Relaxed structures from a DFT study of these cases:
- tricarbonyl(2,3-dimethylbutadiene)ruthenium adsorbed on a full inhibitor layer of 3-hexyne (bound by hexyne → C6H9* + ½ H2; 3.2 per nm²) on bare Ru(0001)
- the reaction Ru(dmbd)(CO)3 → Ru(dmbd)(CO)2* + CO* (Ru(dmbd)(CO)3 = tricarbonyl(2,3-dimethylbutadiene)ruthenium) at a full inhibitor layer of 3-hexyne (bound by hexyne → C6H9* + ½ H2; 3.2 per nm²) on bare Ru(0001)
- the reaction Ru(dmbd)(CO)3 → C9H9O3Ru* + H* (by C-H scission; Ru(dmbd)(CO)3 = tricarbonyl(2,3-dimethylbutadiene)ruthenium) at a full inhibitor layer of 3-hexyne (bound by hexyne → C6H9* + ½ H2; 3.2 per nm²) on bare Ru(0001)
- tricarbonyl(2,3-dimethylbutadiene)ruthenium adsorbed on a full inhibitor layer of 3-hexyne (bound by hexyne → C6H9* + ½ H2; 3.2 per nm²), less one molecule per cell, on bare Ru(0001)
- the reaction Ru(dmbd)(CO)3 → C9H9O3Ru* + H* (by C-H scission; Ru(dmbd)(CO)3 = tricarbonyl(2,3-dimethylbutadiene)ruthenium) at a full inhibitor layer of 3-hexyne (bound by hexyne → C6H9* + ½ H2; 3.2 per nm²), less one molecule per cell, on bare Ru(0001)

They can include metastable forms and reference structures, such as a clean host or a free molecule. Learned potentials proposed many of the starting structures, and made any amorphous part.

A slab (C39H55O3Ru101, net moment 0.9 μB), relaxed in r2SCAN+rVV10 with the first 50 atoms held:
198
Lattice="13.485 0 0 -6.7425 11.6784 0 0 0 30" pbc="T T F"
Ru 0 1.557 6
Ru 2.697 1.557 6
Ru 5.394 1.557 6
Ru 8.091 1.557 6
Ru 10.788 1.557 6
Ru -1.349 3.893 6
Ru 1.348 3.893 6
Ru 4.045 3.893 6
Ru 6.742 3.893 6
Ru 9.439 3.893 6
Ru -2.697 6.229 6
Ru 0 6.229 6
Ru 2.697 6.229 6
Ru 5.394 6.229 6
Ru 8.091 6.229 6
Ru -4.046 8.564 6
Ru -1.349 8.564 6
Ru 1.348 8.564 6
Ru 4.045 8.564 6
Ru 6.742 8.564 6
Ru -5.394 10.9 6
Ru -2.697 10.9 6
Ru 0 10.9 6
Ru 2.697 10.9 6
Ru 5.394 10.9 6
Ru 1.348 0.779 8.126
Ru 4.045 0.779 8.126
Ru 6.742 0.779 8.126
Ru 9.439 0.779 8.126
Ru 12.136 0.779 8.126
Ru 0 3.114 8.126
Ru 2.697 3.114 8.126
Ru 5.394 3.114 8.126
Ru 8.091 3.114 8.126
Ru 10.788 3.114 8.126
Ru -1.349 5.45 8.126
Ru 1.348 5.45 8.126
Ru 4.045 5.45 8.126
Ru 6.742 5.45 8.126
Ru 9.439 5.45 8.126
Ru -2.697 7.786 8.126
Ru 0 7.786 8.126
Ru 2.697 7.786 8.126
Ru 5.394 7.786 8.126
Ru 8.091 7.786 8.126
Ru -4.046 10.121 8.126
Ru -1.349 10.121 8.126
Ru 1.348 10.121 8.126
Ru 4.045 10.121 8.126
Ru 6.742 10.121 8.126
Ru -0.013 1.564 10.241
Ru 8.082 1.557 10.242
Ru 10.797 1.56 10.238
Ru -1.335 3.894 10.237
Ru 1.349 3.897 10.213
Ru 4.05 3.876 10.23
Ru 9.438 3.897 10.229
Ru -2.703 6.229 10.235
Ru 2.699 6.214 10.235
Ru 8.089 6.235 10.235
Ru -4.04 8.547 10.232
Ru -1.34 8.566 10.236
Ru 1.354 8.563 10.235
Ru 4.043 8.557 10.23
Ru 6.745 8.572 10.248
Ru -0.005 10.906 10.237
Ru 2.697 10.907 10.236
Ru 5.402 10.894 10.231
Ru 2.703 1.58 10.261
Ru 5.417 1.578 10.251
Ru 6.724 3.875 10.259
Ru -0.007 6.236 10.254
Ru 5.391 6.214 10.26
Ru -5.403 10.889 10.267
Ru -2.695 10.893 10.257
Ru 1.358 0.746 12.295
Ru 4.03 0.746 12.289
Ru 9.44 0.781 12.291
Ru 2.738 3.1 12.341
Ru 8.092 3.12 12.326
Ru 10.795 3.114 12.306
Ru 1.314 5.438 12.272
Ru 9.442 5.436 12.334
Ru -1.308 5.456 12.302
Ru 6.776 5.494 12.285
Ru 0.018 7.773 12.339
Ru 5.44 7.774 12.279
Ru -4.018 10.141 12.297
Ru -1.364 10.105 12.277
Ru 1.304 10.136 12.337
Ru 6.732 10.13 12.288
Ru 6.763 0.723 12.393
Ru 12.091 0.759 12.381
Ru 0.075 3.115 12.386
Ru 4.049 5.533 12.373
Ru 2.676 7.733 12.355
Ru -2.64 7.752 12.371
Ru 8.061 7.819 12.397
Ru 4.053 10.136 12.356
Ru 5.447 3.14 12.739
H -4.034 11.641 13.408
C 2.662 9.244 13.801
C 1.373 8.663 13.901
C -1.001 1.987 13.961
C 11.11 2.038 14.002
C 4.277 4.304 14.039
C -3.158 6.246 13.996
C -3.883 7.425 13.961
C 6.513 2.007 14.109
C 3.638 3.08 14.157
C 7.224 3.193 14.157
H 1 1.633 14.492
C 0.22 2.402 14.501
C 3.685 9.963 14.492
H 5.376 0.283 14.607
C 6.369 0.728 14.647
C 4.359 5.61 14.567
C 8.592 8.205 14.55
H -4.692 9.28 14.569
H 5.346 6.046 14.707
H 5.079 8.353 14.78
H 9.423 1.103 14.9
H -1.325 8.111 14.907
H 3.354 10.896 14.939
H -1.327 5.879 15.036
H -2.479 4.573 15.095
H -0.864 9.787 15.079
C 10.249 1.758 15.194
H 8.383 4.619 15.203
C -2.398 5.662 15.164
C 7.438 4.09 15.348
H 6.667 4.864 15.322
H 2.346 5.686 15.305
C 0.79 8.393 15.283
C 4.773 9.284 15.27
H 5.653 9.931 15.321
C 3.51 2.314 15.448
H 3.201 7.221 15.379
H 1.142 11.033 15.379
H 4.238 1.5 15.451
H 2.545 1.806 15.488
H 9.756 2.702 15.451
H 1.175 4.033 15.524
C 3.315 6.148 15.504
H 0.896 7.326 15.495
C -0.668 8.782 15.461
H 7.575 6.656 15.644
C 7.256 0.171 15.735
C 0.329 3.359 15.657
C 7.792 7.719 15.727
H -0.571 3.96 15.756
H 6.855 8.258 15.825
H 1.408 8.917 16.025
H 11.593 0.331 16.124
H -5.761 10.66 16.079
H 7.901 0.938 16.153
H 4.468 9.042 16.299
H -3.455 9.7 16.308
C 10.991 1.198 16.402
H 3.585 5.961 16.549
C -2.849 6.136 16.542
H -0.943 8.755 16.518
H 0.485 2.81 16.595
H 4.611 3.766 16.634
H -2.816 7.224 16.62
H -0.095 11.452 16.553
C 3.712 3.154 16.708
C 7.396 3.441 16.732
H 8.352 7.875 16.653
H 11.665 1.948 16.821
H 6.533 2.782 16.842
H 9.616 5.816 16.758
H -2.242 10.93 16.825
H 8.293 2.856 16.939
H 2.872 3.824 16.884
C -3.19 10.449 17.047
C -5.569 11.259 16.959
H 10.291 0.895 17.186
H -2.197 5.723 17.315
H 0.35 0.142 17.379
H 7.328 4.215 17.5
C -4.281 11.295 17.513
H 3.817 2.508 17.579
H 4.957 0.432 18.363
C 2.794 0.401 18.682
H 1.6 2.151 18.916
C 4.161 0.402 19.097
O 8.749 7.287 19.11
C -4.235 8.319 19.079
Ru -3.305 9.992 19.186
O -0.472 8.906 19.343
C -1.554 9.283 19.3
C 1.758 1.191 19.421
H 0.799 0.678 19.473
H 4.389 0.923 20.02
H 2.092 1.409 20.435
C -3.719 10.128 21.055
O -3.94 10.262 22.171

A slab (C33H46O3Ru101), relaxed in r2SCAN+rVV10 with the first 50 atoms held:
183
Lattice="13.485 0 0 -6.7425 11.6784 0 0 0 30" pbc="T T F"
Ru 0 1.557 6
Ru 2.697 1.557 6
Ru 5.394 1.557 6
Ru 8.091 1.557 6
Ru 10.788 1.557 6
Ru -1.349 3.893 6
Ru 1.348 3.893 6
Ru 4.045 3.893 6
Ru 6.742 3.893 6
Ru 9.439 3.893 6
Ru -2.697 6.229 6
Ru 0 6.229 6
Ru 2.697 6.229 6
Ru 5.394 6.229 6
Ru 8.091 6.229 6
Ru -4.046 8.564 6
Ru -1.349 8.564 6
Ru 1.348 8.564 6
Ru 4.045 8.564 6
Ru 6.742 8.564 6
Ru -5.394 10.9 6
Ru -2.697 10.9 6
Ru 0 10.9 6
Ru 2.697 10.9 6
Ru 5.394 10.9 6
Ru 1.348 0.779 8.126
Ru 4.045 0.779 8.126
Ru 6.742 0.779 8.126
Ru 9.439 0.779 8.126
Ru 12.136 0.779 8.126
Ru 0 3.114 8.126
Ru 2.697 3.114 8.126
Ru 5.394 3.114 8.126
Ru 8.091 3.114 8.126
Ru 10.788 3.114 8.126
Ru -1.349 5.45 8.126
Ru 1.348 5.45 8.126
Ru 4.045 5.45 8.126
Ru 6.742 5.45 8.126
Ru 9.439 5.45 8.126
Ru -2.697 7.786 8.126
Ru 0 7.786 8.126
Ru 2.697 7.786 8.126
Ru 5.394 7.786 8.126
Ru 8.091 7.786 8.126
Ru -4.046 10.121 8.126
Ru -1.349 10.121 8.126
Ru 1.348 10.121 8.126
Ru 4.045 10.121 8.126
Ru 6.742 10.121 8.126
Ru 10.787 1.555 10.231
Ru -1.355 3.891 10.239
Ru 1.343 3.897 10.236
Ru 4.044 3.879 10.222
Ru 6.751 3.9 10.238
Ru 9.436 3.905 10.227
Ru 2.709 6.207 10.238
Ru -4.046 8.561 10.216
Ru 1.352 8.564 10.233
Ru 4.034 8.559 10.24
Ru 6.733 8.57 10.245
Ru -2.704 10.893 10.236
Ru -0.003 10.915 10.246
Ru 5.389 10.896 10.243
Ru -0.012 1.548 10.252
Ru 2.689 1.559 10.256
Ru 5.391 1.559 10.262
Ru 8.099 1.563 10.252
Ru -2.692 6.235 10.257
Ru -0.001 6.243 10.255
Ru 5.382 6.222 10.253
Ru 8.102 6.24 10.262
Ru -1.335 8.577 10.25
Ru -5.383 10.89 10.255
Ru 2.696 10.915 10.254
Ru 1.354 0.745 12.296
Ru 6.807 0.773 12.301
Ru 8.064 3.146 12.287
Ru 10.735 3.196 12.339
Ru -1.313 5.465 12.295
Ru 1.325 5.451 12.273
Ru 6.757 5.452 12.289
Ru 2.678 7.713 12.346
Ru 5.423 7.767 12.293
Ru 6.72 10.14 12.287
Ru -1.34 10.182 12.284
Ru 12.143 0.73 12.389
Ru 4.056 0.831 12.365
Ru 9.433 0.823 12.37
Ru 0.014 3.136 12.383
Ru 2.617 3.068 12.362
Ru 5.498 3.067 12.362
Ru 4.054 5.454 12.376
Ru 9.446 5.504 12.372
Ru -2.602 7.754 12.364
Ru -0.015 7.793 12.364
Ru 8.009 7.764 12.355
Ru -4.034 10.144 12.371
Ru 4.073 10.089 12.399
Ru 1.305 10.179 12.364
C 12.128 2.278 13.812
C 4.077 3.767 13.75
C -4.038 8.463 13.751
C 2.646 9.242 13.8
C 10.828 1.722 13.872
C 4.053 2.345 13.889
C -4.049 7.041 13.9
C 1.368 8.635 13.856
C -0.365 3.006 14.538
C 4.089 4.989 14.507
C -3.997 9.695 14.497
C 3.756 9.731 14.547
H -1.431 4.88 14.727
H 4.85 7.867 14.737
H 1.969 5.18 14.824
H 7.368 9.925 14.801
H 5.053 5.245 14.949
H 0.428 2.412 14.994
H -3.03 9.918 14.951
H 3.596 10.678 15.048
H 9.335 0.78 15.114
H 7.435 5.536 15.143
H -0.148 7.687 15.069
H 3.796 0.686 15.236
C 10.17 1.484 15.223
C 0.687 8.386 15.193
H -0.55 10.165 15.167
H 6.224 1.286 15.269
C 4.108 1.734 15.278
C -0.769 4.231 15.32
H 9.9 5.493 15.319
C 9.382 6.456 15.3
C 4.634 8.777 15.316
C -5.176 10.134 15.325
C 2.908 5.37 15.357
H 9.704 2.431 15.521
H -5.146 11.211 15.522
H 0.098 4.818 15.623
H 2.943 6.431 15.608
H 5.58 9.244 15.588
H 7.384 7.201 15.732
C 7.946 6.265 15.782
C 0.184 9.682 15.821
H 11.777 0.194 15.916
C 5.504 1.833 15.886
H 3.382 2.261 15.911
H 5.836 2.872 15.936
H 1.407 7.898 15.86
H -3.563 7.131 15.977
H 1.004 10.39 15.965
H -1.321 3.962 16.232
H 4.147 8.459 16.249
C 11.146 1.001 16.296
H 2.881 4.798 16.293
H -5.209 9.609 16.29
H 11.811 1.804 16.617
H 7.929 5.895 16.811
H -0.287 9.487 16.787
H 5.518 1.409 16.893
H 10.608 0.631 17.172
O -2.801 10.829 17.527
O 1.233 3.032 17.589
C 1.418 2.043 18.136
O 6.12 10.469 18.073
C -3.676 11.306 18.094
C 7.014 11.086 18.436
Ru 1.704 0.452 19.154
H 4.236 1.294 20.286
C 3.188 1.267 20.565
H -2.2 10.657 20.763
H -0.557 0.963 20.891
C 0.521 1.082 20.901
H 2.814 2.203 20.96
C 2.699 0.016 21.081
H -3.551 9.581 21.134
H 0.852 2.068 21.204
C -5.455 11.598 21.259
H 7.85 9.438 21.393
H 6.319 10.32 21.389
C -3.11 10.553 21.352
C 7.354 10.345 21.732
H -2.82 10.559 22.407
H 7.336 10.329 22.826

A slab (C33H46O3Ru101), relaxed in r2SCAN+rVV10 with the first 50 atoms held:
183
Lattice="13.485 0 0 -6.7425 11.6784 0 0 0 30" pbc="T T F"
Ru 0 1.557 6
Ru 2.697 1.557 6
Ru 5.394 1.557 6
Ru 8.091 1.557 6
Ru 10.788 1.557 6
Ru -1.349 3.893 6
Ru 1.348 3.893 6
Ru 4.045 3.893 6
Ru 6.742 3.893 6
Ru 9.439 3.893 6
Ru -2.697 6.229 6
Ru 0 6.229 6
Ru 2.697 6.229 6
Ru 5.394 6.229 6
Ru 8.091 6.229 6
Ru -4.046 8.564 6
Ru -1.349 8.564 6
Ru 1.348 8.564 6
Ru 4.045 8.564 6
Ru 6.742 8.564 6
Ru -5.394 10.9 6
Ru -2.697 10.9 6
Ru 0 10.9 6
Ru 2.697 10.9 6
Ru 5.394 10.9 6
Ru 1.348 0.779 8.126
Ru 4.045 0.779 8.126
Ru 6.742 0.779 8.126
Ru 9.439 0.779 8.126
Ru 12.136 0.779 8.126
Ru 0 3.114 8.126
Ru 2.697 3.114 8.126
Ru 5.394 3.114 8.126
Ru 8.091 3.114 8.126
Ru 10.788 3.114 8.126
Ru -1.349 5.45 8.126
Ru 1.348 5.45 8.126
Ru 4.045 5.45 8.126
Ru 6.742 5.45 8.126
Ru 9.439 5.45 8.126
Ru -2.697 7.786 8.126
Ru 0 7.786 8.126
Ru 2.697 7.786 8.126
Ru 5.394 7.786 8.126
Ru 8.091 7.786 8.126
Ru -4.046 10.121 8.126
Ru -1.349 10.121 8.126
Ru 1.348 10.121 8.126
Ru 4.045 10.121 8.126
Ru 6.742 10.121 8.126
Ru 10.788 1.555 10.231
Ru -1.356 3.891 10.241
Ru 1.343 3.896 10.238
Ru 4.044 3.88 10.222
Ru 6.751 3.901 10.236
Ru 9.437 3.905 10.23
Ru 2.709 6.207 10.237
Ru -4.047 8.56 10.217
Ru -1.335 8.576 10.249
Ru 1.352 8.564 10.232
Ru 4.033 8.559 10.238
Ru 6.733 8.569 10.245
Ru -2.703 10.893 10.235
Ru -0.002 10.914 10.248
Ru 5.39 10.895 10.242
Ru -0.012 1.549 10.252
Ru 2.69 1.558 10.256
Ru 5.392 1.559 10.261
Ru 8.099 1.563 10.252
Ru -2.692 6.239 10.26
Ru -0.001 6.243 10.256
Ru 5.381 6.222 10.253
Ru 8.1 6.24 10.261
Ru -5.382 10.89 10.256
Ru 2.696 10.916 10.255
Ru 1.353 0.749 12.296
Ru 6.807 0.773 12.3
Ru 8.062 3.147 12.287
Ru 10.735 3.196 12.342
Ru -1.314 5.467 12.296
Ru 1.323 5.452 12.275
Ru 6.758 5.451 12.289
Ru 2.672 7.714 12.343
Ru 5.419 7.766 12.294
Ru 6.72 10.141 12.285
Ru -1.34 10.18 12.284
Ru 12.143 0.73 12.388
Ru 4.058 0.832 12.366
Ru 9.432 0.821 12.37
Ru 0.009 3.138 12.382
Ru 2.616 3.065 12.363
Ru 5.498 3.068 12.358
Ru 4.051 5.451 12.377
Ru 9.447 5.504 12.373
Ru -2.611 7.759 12.37
Ru -0.017 7.793 12.364
Ru 8.005 7.764 12.358
Ru -4.031 10.144 12.37
Ru 4.073 10.089 12.395
Ru 1.305 10.178 12.365
C 4.076 3.761 13.748
C 12.133 2.264 13.818
C -4.071 8.478 13.763
C 2.656 9.235 13.799
C 10.831 1.716 13.875
C 4.071 2.338 13.891
C -4.043 7.056 13.903
C 1.372 8.64 13.859
C -0.36 2.993 14.54
C 4.074 4.981 14.508
C -4.024 9.716 14.501
C 3.781 9.698 14.54
H 4.861 7.816 14.649
H -1.477 4.827 14.784
H 1.951 5.11 14.812
H 7.341 10.025 14.751
H 0.444 2.403 14.976
H 5.031 5.247 14.958
H -3.057 9.931 14.962
H 9.349 0.738 15.102
H -0.089 7.641 15.099
H -0.638 10.091 15.126
H 3.643 10.634 15.07
H 6.288 1.295 15.203
C 10.168 1.46 15.22
H 7.382 5.696 15.186
C 0.703 8.391 15.202
H 3.863 0.691 15.262
C 4.171 1.741 15.284
C -0.763 4.205 15.342
C 2.879 5.342 15.347
H 9.848 5.455 15.282
C 9.4 6.452 15.294
C 4.662 8.711 15.262
C -5.206 10.229 15.284
H -5.142 11.313 15.422
H 9.679 2.396 15.517
H 5.616 9.158 15.538
H 0.096 4.825 15.597
H 2.875 6.406 15.582
C 5.59 1.854 15.836
H 5.922 2.895 15.849
C 7.974 6.356 15.83
H 7.485 7.334 15.838
C 0.126 9.673 15.792
H 11.782 0.191 15.938
H 3.464 2.268 15.937
H 1.45 7.971 15.886
H 0.901 10.434 15.913
H -3.468 7.075 15.957
H 4.187 8.36 16.188
C 11.143 0.999 16.304
H -1.253 3.917 16.283
H 2.865 4.783 16.294
H -5.29 9.771 16.28
H 11.799 1.812 16.613
H 7.966 5.949 16.844
H -0.326 9.474 16.766
H 5.65 1.457 16.853
H 10.602 0.64 17.182
O 1.17 1.793 17.312
H -3.155 10.082 17.347
H 3.986 0.069 17.781
H -4.389 8.489 17.792
C 1.036 0.976 18.107
C -2.826 10.727 18.16
O 5.275 9.847 18.28
H -1.814 10.42 18.445
C 6.166 10.429 18.708
C -4.578 8.306 18.849
H 7.936 7.819 18.943
H -3.823 7.597 19.203
C -3.715 10.673 19.364
Ru -5.831 11.342 19.487
C -4.529 9.548 19.686
H 3.425 1.032 19.922
C 2.923 0.126 20.247
C -0.045 0.707 20.768
C -5.36 9.679 20.852
H 7.398 8.891 21.014
H -3.812 11.659 21.32
O -0.576 1.317 21.578
H -4.952 10.094 21.766

A slab (C24H36Ru100), relaxed in r2SCAN+rVV10 with the first 50 atoms held:
160
Lattice="13.485 0 0 -6.7425 11.6784 0 0 0 25" pbc="T T F"
Ru 0 1.557 6
Ru 2.697 1.557 6
Ru 5.394 1.557 6
Ru 8.091 1.557 6
Ru 10.788 1.557 6
Ru -1.349 3.893 6
Ru 1.348 3.893 6
Ru 4.045 3.893 6
Ru 6.742 3.893 6
Ru 9.439 3.893 6
Ru -2.697 6.229 6
Ru 0 6.229 6
Ru 2.697 6.229 6
Ru 5.394 6.229 6
Ru 8.091 6.229 6
Ru -4.046 8.564 6
Ru -1.349 8.564 6
Ru 1.348 8.564 6
Ru 4.045 8.564 6
Ru 6.742 8.564 6
Ru -5.394 10.9 6
Ru -2.697 10.9 6
Ru 0 10.9 6
Ru 2.697 10.9 6
Ru 5.394 10.9 6
Ru 1.348 0.779 8.126
Ru 4.045 0.779 8.126
Ru 6.742 0.779 8.126
Ru 9.439 0.779 8.126
Ru 12.136 0.779 8.126
Ru 0 3.114 8.126
Ru 2.697 3.114 8.126
Ru 5.394 3.114 8.126
Ru 8.091 3.114 8.126
Ru 10.788 3.114 8.126
Ru -1.349 5.45 8.126
Ru 1.348 5.45 8.126
Ru 4.045 5.45 8.126
Ru 6.742 5.45 8.126
Ru 9.439 5.45 8.126
Ru -2.697 7.786 8.126
Ru 0 7.786 8.126
Ru 2.697 7.786 8.126
Ru 5.394 7.786 8.126
Ru 8.091 7.786 8.126
Ru -4.046 10.121 8.126
Ru -1.349 10.121 8.126
Ru 1.348 10.121 8.126
Ru 4.045 10.121 8.126
Ru 6.742 10.121 8.126
Ru 10.788 1.555 10.23
Ru -1.355 3.89 10.24
Ru 1.343 3.896 10.237
Ru 4.044 3.88 10.222
Ru 6.751 3.901 10.238
Ru 9.436 3.905 10.229
Ru 2.709 6.207 10.238
Ru -4.047 8.561 10.217
Ru -1.335 8.576 10.249
Ru 1.353 8.564 10.233
Ru 4.033 8.559 10.239
Ru 6.734 8.569 10.245
Ru -2.705 10.893 10.237
Ru -0.002 10.914 10.247
Ru 5.39 10.896 10.243
Ru -0.012 1.549 10.254
Ru 2.689 1.559 10.256
Ru 5.391 1.56 10.262
Ru 8.099 1.564 10.252
Ru -2.692 6.237 10.258
Ru -0.001 6.243 10.255
Ru 5.382 6.222 10.253
Ru 8.1 6.24 10.261
Ru -5.382 10.89 10.257
Ru 2.697 10.915 10.254
Ru 1.354 0.748 12.298
Ru 6.806 0.773 12.3
Ru 8.061 3.146 12.288
Ru 10.735 3.199 12.34
Ru -1.313 5.466 12.295
Ru 1.323 5.453 12.275
Ru 6.758 5.452 12.29
Ru 2.675 7.716 12.347
Ru 5.423 7.768 12.293
Ru 6.721 10.141 12.287
Ru -1.341 10.181 12.284
Ru 12.143 0.731 12.39
Ru 4.057 0.833 12.366
Ru 9.431 0.821 12.369
Ru 0.011 3.137 12.387
Ru 2.617 3.067 12.362
Ru 5.497 3.068 12.361
Ru 4.053 5.453 12.376
Ru 9.447 5.503 12.371
Ru -2.606 7.754 12.366
Ru -0.015 7.793 12.364
Ru 8.009 7.767 12.357
Ru -4.031 10.143 12.375
Ru 4.074 10.09 12.396
Ru 1.306 10.18 12.361
C 12.13 2.265 13.821
C 4.074 3.765 13.75
C -4.047 8.467 13.76
C 2.655 9.234 13.8
C 10.824 1.727 13.87
C 4.057 2.342 13.891
C -4.049 7.046 13.9
C 1.367 8.65 13.86
C -0.366 2.998 14.546
C 4.077 4.987 14.507
C -3.985 9.698 14.505
C 3.768 9.725 14.543
H 4.874 7.863 14.711
H -1.479 4.838 14.76
H 1.954 5.13 14.813
H 7.39 9.967 14.845
H -3.008 9.907 14.945
H 0.432 2.407 14.996
H 5.035 5.249 14.957
H 9.318 0.768 15.083
H -0.123 7.688 15.097
H -0.601 10.156 15.108
H 3.607 10.668 15.052
H 3.801 0.69 15.245
C 10.142 1.483 15.208
H 7.377 5.651 15.159
C 0.688 8.418 15.202
H 6.232 1.273 15.255
C 4.119 1.736 15.282
C -0.775 4.218 15.333
C 2.885 5.361 15.345
H 9.84 5.452 15.289
C 9.38 6.443 15.292
C 4.652 8.767 15.3
C -5.143 10.173 15.347
H 9.655 2.424 15.493
H -5.088 11.252 15.518
H 0.082 4.839 15.593
H 2.888 6.429 15.567
H 5.598 9.234 15.573
C 7.946 6.331 15.803
H 7.443 7.299 15.786
C 0.141 9.717 15.784
C 5.522 1.826 15.877
H 3.402 2.267 15.92
H 5.863 2.864 15.92
H 1.421 7.98 15.889
H 0.936 10.456 15.912
H 11.739 0.209 15.952
H -3.511 7.077 15.965
H 4.167 8.431 16.227
C 11.097 1.019 16.307
H -1.282 3.943 16.269
H 2.871 4.815 16.299
H -5.163 9.675 16.327
H 11.751 1.83 16.628
H 7.927 5.94 16.823
H -0.33 9.537 16.754
H 5.542 1.408 16.886
H 10.541 0.665 17.178

A slab (C33H46O3Ru101), relaxed in r2SCAN+rVV10 with the first 50 atoms held:
183
Lattice="13.485 0 0 -6.7425 11.6784 0 0 0 30" pbc="T T F"
Ru 0 1.557 6
Ru 2.697 1.557 6
Ru 5.394 1.557 6
Ru 8.091 1.557 6
Ru 10.788 1.557 6
Ru -1.349 3.893 6
Ru 1.348 3.893 6
Ru 4.045 3.893 6
Ru 6.742 3.893 6
Ru 9.439 3.893 6
Ru -2.697 6.229 6
Ru 0 6.229 6
Ru 2.697 6.229 6
Ru 5.394 6.229 6
Ru 8.091 6.229 6
Ru -4.046 8.564 6
Ru -1.349 8.564 6
Ru 1.348 8.564 6
Ru 4.045 8.564 6
Ru 6.742 8.564 6
Ru -5.394 10.9 6
Ru -2.697 10.9 6
Ru 0 10.9 6
Ru 2.697 10.9 6
Ru 5.394 10.9 6
Ru 1.348 0.779 8.126
Ru 4.045 0.779 8.126
Ru 6.742 0.779 8.126
Ru 9.439 0.779 8.126
Ru 12.136 0.779 8.126
Ru 0 3.114 8.126
Ru 2.697 3.114 8.126
Ru 5.394 3.114 8.126
Ru 8.091 3.114 8.126
Ru 10.788 3.114 8.126
Ru -1.349 5.45 8.126
Ru 1.348 5.45 8.126
Ru 4.045 5.45 8.126
Ru 6.742 5.45 8.126
Ru 9.439 5.45 8.126
Ru -2.697 7.786 8.126
Ru 0 7.786 8.126
Ru 2.697 7.786 8.126
Ru 5.394 7.786 8.126
Ru 8.091 7.786 8.126
Ru -4.046 10.121 8.126
Ru -1.349 10.121 8.126
Ru 1.348 10.121 8.126
Ru 4.045 10.121 8.126
Ru 6.742 10.121 8.126
Ru -0.01 1.579 10.225
Ru 2.698 1.55 10.233
Ru 5.395 1.554 10.249
Ru 10.782 1.551 10.23
Ru 1.339 3.91 10.227
Ru 4.052 3.887 10.215
Ru 6.749 3.916 10.244
Ru 2.706 6.202 10.227
Ru 5.373 6.236 10.241
Ru 8.115 6.217 10.232
Ru -4.051 8.547 10.22
Ru -1.34 8.575 10.221
Ru 1.339 8.561 10.234
Ru 4.032 8.566 10.232
Ru 6.732 8.57 10.245
Ru -5.388 10.904 10.239
Ru -2.693 10.903 10.215
Ru 2.697 10.922 10.233
Ru 5.377 10.894 10.23
Ru 8.115 1.576 10.26
Ru -1.373 3.886 10.293
Ru 9.459 3.908 10.255
Ru -2.704 6.228 10.266
Ru -0.008 6.243 10.262
Ru -0.008 10.911 10.253
Ru 12.178 0.744 12.349
Ru 1.353 0.759 12.255
Ru 4.046 0.839 12.328
Ru 6.755 0.764 12.309
Ru 2.672 3.098 12.308
Ru 5.421 3.096 12.316
Ru 1.331 5.454 12.271
Ru 6.736 5.529 12.307
Ru 2.652 7.723 12.316
Ru -2.683 7.798 12.318
Ru -0.018 7.8 12.342
Ru 5.386 7.799 12.284
Ru 8.033 7.818 12.315
Ru -1.365 10.146 12.27
Ru 1.303 10.126 12.321
Ru 6.718 10.131 12.264
Ru -4.036 10.172 12.306
Ru 9.439 0.798 12.4
Ru 0.049 3.15 12.377
Ru 8.068 3.189 12.359
Ru -1.296 5.45 12.361
Ru 4.043 5.458 12.353
Ru 4.053 10.111 12.394
Ru 10.819 3.064 12.661
Ru 9.463 5.53 12.824
C 8.236 1.772 13.835
C 4.018 3.772 13.806
C -4.312 8.548 13.83
C 2.679 9.159 13.795
C 4.072 2.366 13.912
C 1.364 8.647 13.861
C -0.533 1.85 13.957
C 11.576 1.687 14.088
C 10.889 4.457 14.071
C 7.985 5.129 14.139
C -3.517 7.417 14.139
O 7.343 1.043 14.364
C -4.258 9.875 14.414
H 1.52 2.171 14.522
C 4.001 5.035 14.485
O 6.993 5.772 14.493
H 4.883 7.694 14.484
C 3.812 9.596 14.533
H 7.099 10.267 14.464
O -1.616 4.981 14.616
C 0.486 2.468 14.668
H 1.859 5.239 14.711
Ru 8.994 3.6 14.836
H 4.946 5.317 14.947
H -0.787 9.99 14.984
H -3.341 10.075 14.975
H 10.048 0.61 15.126
H -0.02 7.591 15.147
C 4.738 8.572 15.144
C -5.477 10.461 15.063
H 3.435 0.753 15.162
C 4.12 1.605 15.229
C 2.787 5.509 15.235
C 0.694 8.419 15.206
H 3.651 10.469 15.154
H -5.406 11.545 15.186
H 5.119 1.161 15.299
H 2.803 6.593 15.331
C 10.969 1.153 15.35
H 5.72 8.982 15.375
H 6.395 2.928 15.546
C -2.911 7.424 15.525
H -2.126 8.187 15.483
H 5.624 11.205 15.608
H -2.394 6.496 15.722
C 0.005 9.692 15.684
H 0.712 10.522 15.72
H 10.647 2.024 15.923
H 1.46 8.127 15.935
C 0.196 3.189 15.955
C 7.199 3.458 16.038
H 0.623 4.19 15.978
H -0.874 3.291 16.108
H 4.322 8.163 16.076
H -5.673 10.018 16.051
C 11.908 0.31 16.204
H 2.739 5.079 16.244
H 2.796 2.82 16.447
H 6.94 4.451 16.386
H 8.581 7.489 16.424
C 3.806 2.414 16.483
H 12.706 0.911 16.639
H 4.495 3.25 16.608
H 7.011 0.876 16.736
C 9.449 4.718 16.695
C -3.883 7.803 16.654
H -0.435 9.552 16.675
H 0.625 2.63 16.795
C 8.153 2.688 16.765
H 10.421 5.169 16.848
H 8.619 5.409 16.753
H -3.907 8.88 16.812
H 8.745 0.598 16.904
H 4.619 11.512 17.023
C 7.924 1.265 17.176
C 9.314 3.393 17.167
H 3.884 1.775 17.366
H -3.588 7.339 17.597
H 11.344 3.183 17.854
H 10.376 1.712 18.061
C 10.347 2.799 18.074
H 7.825 1.23 18.266
H 10.105 3.112 19.096
